Relaxed point defects in TaNb6Sb (Pm-3)

Each is one defect in a periodic cell, named by the atoms that it adds and removes. Nearby atoms may have rearranged, and its site needn't be the most stable one. Unless it was free, the lattice is the bulk crystal's, which may come from another functional.

One Ta vacancy (Nb48Sb8Ta7), relaxed in r2SCAN:
63
Lattice="10.5651 0 0 0 10.5651 0 0 0 10.5651" pbc="T T T"
Nb 2.637 1.279 0.01
Nb 7.927 1.279 0.01
Nb 2.635 3.985 0.008
Nb 7.929 3.985 0.008
Nb 2.666 6.56 0.018
Nb 7.899 6.56 0.018
Nb 2.673 9.275 0.016
Nb 7.891 9.275 0.016
Nb 0 7.91 1.187
Nb 0 2.638 1.303
Nb 5.282 2.634 1.288
Nb 5.282 7.917 1.271
Sb 2.645 2.635 2.644
Sb 7.92 2.635 2.644
Nb 1.282 5.277 2.627
Nb 3.987 5.285 2.64
Nb 6.577 5.285 2.64
Nb 9.283 5.277 2.627
Sb 2.62 7.917 2.641
Sb 7.944 7.917 2.641
Nb 1.28 10.558 2.625
Nb 3.985 10.55 2.641
Nb 6.579 10.55 2.641
Nb 9.285 10.558 2.625
Nb 0 2.638 3.987
Nb 5.282 2.634 3.99
Nb 0 7.915 4.016
Nb 5.282 7.917 3.98
Nb 2.63 1.278 5.282
Nb 7.934 1.278 5.282
Nb 2.631 3.991 5.282
Nb 7.934 3.991 5.282
Ta 0 5.31 5.283
Ta 5.282 5.274 5.275
Nb 2.642 6.568 5.285
Nb 7.922 6.568 5.285
Nb 2.642 9.265 5.286
Nb 7.922 9.265 5.286
Ta 0 10.524 5.277
Ta 5.282 10.559 5.273
Nb 0 2.634 6.56
Nb 5.282 2.633 6.563
Nb 5.282 7.917 6.567
Nb 0 7.921 6.715
Nb 1.292 0.024 7.896
Nb 9.272 0.024 7.896
Sb 2.641 2.634 7.927
Sb 7.923 2.634 7.927
Nb 1.29 5.243 7.908
Nb 9.275 5.243 7.908
Nb 4.001 5.272 7.913
Nb 6.563 5.272 7.913
Sb 2.63 7.915 7.947
Sb 7.934 7.915 7.947
Nb 4.001 10.56 7.911
Nb 6.564 10.56 7.911
Nb 0 2.626 9.3
Nb 5.282 2.634 9.273
Nb 5.282 7.916 9.26
Ta 0 5.32 10.53
Nb 0 10.482 10.515
Ta 5.282 5.272 10.559
Ta 5.282 10.563 10.561

One Nb vacancy (Nb47Sb8Ta8), relaxed in r2SCAN:
63
Lattice="10.5651 0 0 0 10.5651 0 0 0 10.5651" pbc="T T T"
Ta 0.037 0 0.05
Ta 5.281 0 0.035
Nb 7.939 1.281 0
Nb 7.922 3.987 0.009
Nb 7.922 6.578 0.009
Nb 7.939 9.284 0
Nb 5.278 2.643 1.294
Nb 10.546 2.666 1.283
Nb 5.278 7.923 1.294
Nb 10.546 7.899 1.283
Nb 3.85 0 2.641
Nb 6.546 0 2.641
Nb 9.377 0 2.641
Sb 2.615 2.632 2.641
Sb 7.923 2.62 2.641
Nb 1.302 5.283 2.641
Nb 3.996 5.283 2.641
Nb 6.584 5.283 2.641
Nb 9.29 5.283 2.641
Sb 2.615 7.934 2.641
Sb 7.923 7.945 2.641
Nb 5.278 2.643 3.989
Nb 10.546 2.666 4
Nb 5.278 7.923 3.989
Nb 10.546 7.899 4
Ta 0.037 0 5.233
Ta 5.281 0 5.247
Nb 2.657 1.291 5.313
Nb 7.939 1.281 5.282
Nb 2.651 4.002 5.285
Nb 7.922 3.987 5.274
Ta 0.003 5.283 5.286
Ta 5.289 5.283 5.284
Nb 2.651 6.563 5.285
Nb 7.922 6.578 5.274
Nb 2.657 9.274 5.313
Nb 7.939 9.284 5.282
Nb 5.281 2.631 6.567
Nb 10.554 2.634 6.571
Nb 5.281 7.934 6.567
Nb 10.554 7.931 6.571
Nb 1.269 0 7.924
Nb 4.005 0 7.924
Nb 6.575 0 7.924
Nb 9.261 0 7.924
Sb 2.635 2.641 7.924
Sb 7.919 2.645 7.924
Nb 1.29 5.283 7.924
Nb 3.999 5.283 7.924
Nb 6.573 5.283 7.924
Nb 9.275 5.283 7.924
Sb 2.635 7.924 7.924
Sb 7.919 7.921 7.924
Nb 5.281 2.631 9.28
Nb 10.554 2.634 9.277
Nb 5.281 7.934 9.28
Nb 10.554 7.931 9.277
Nb 2.657 1.291 10.535
Nb 2.657 9.274 10.535
Nb 2.651 4.002 10.563
Ta 0.003 5.283 10.562
Ta 5.289 5.283 10.564
Nb 2.651 6.563 10.563

One Sb vacancy (Nb48Sb7Ta8), relaxed in r2SCAN:
63
Lattice="10.5651 0 0 0 10.5651 0 0 0 10.5651" pbc="T T T"
Nb 2.665 6.571 0.012
Nb 7.921 6.569 0.001
Nb 2.665 9.276 0.012
Nb 7.921 9.278 0.001
Nb 2.665 1.317 0.06
Nb 2.665 3.966 0.06
Nb 0.035 2.641 1.318
Nb 0.002 7.924 1.289
Nb 5.287 7.924 1.299
Nb 5.272 2.641 1.425
Nb 1.326 0.021 2.641
Nb 9.297 0.001 2.631
Nb 1.326 5.262 2.641
Nb 3.989 5.334 2.619
Nb 6.607 5.306 2.614
Nb 9.297 5.282 2.631
Sb 7.931 7.924 2.644
Nb 3.989 10.514 2.619
Nb 6.607 10.541 2.614
Nb 2.77 2.641 2.741
Sb 7.928 2.641 2.664
Sb 2.632 7.924 2.66
Nb 0.063 2.641 3.951
Nb 5.296 7.924 4.021
Nb 10.554 7.924 3.997
Ta 5.283 0.065 5.229
Ta 5.283 5.217 5.229
Nb 2.602 1.304 5.346
Nb 7.971 1.288 5.297
Nb 2.602 3.978 5.346
Nb 7.971 3.995 5.297
Ta 10.564 5.291 5.287
Nb 2.655 6.577 5.304
Nb 7.919 6.569 5.289
Nb 2.655 9.27 5.304
Nb 7.919 9.278 5.289
Ta 10.564 10.557 5.287
Nb 5.295 2.641 6.46
Nb 0.019 2.641 6.575
Nb 0.008 7.924 6.578
Nb 5.283 7.924 6.581
Nb 1.309 0.006 7.935
Nb 6.573 0.003 7.898
Nb 9.279 0.004 7.931
Sb 7.924 2.641 7.915
Nb 1.309 5.276 7.935
Nb 4.009 5.288 7.909
Nb 6.573 5.279 7.898
Nb 9.279 5.279 7.931
Sb 2.645 7.924 7.94
Sb 7.931 7.924 7.924
Nb 4.009 10.56 7.909
Sb 2.68 2.641 7.966
Nb 0.017 2.641 9.283
Nb 5.312 2.641 9.285
Nb 0.003 7.924 9.278
Nb 5.295 7.924 9.27
Ta 5.3 0.019 10.553
Nb 7.935 1.298 10.561
Nb 7.935 3.985 10.561
Ta 0.006 5.288 10.559
Ta 5.3 5.263 10.553
Ta 0.006 10.559 10.559
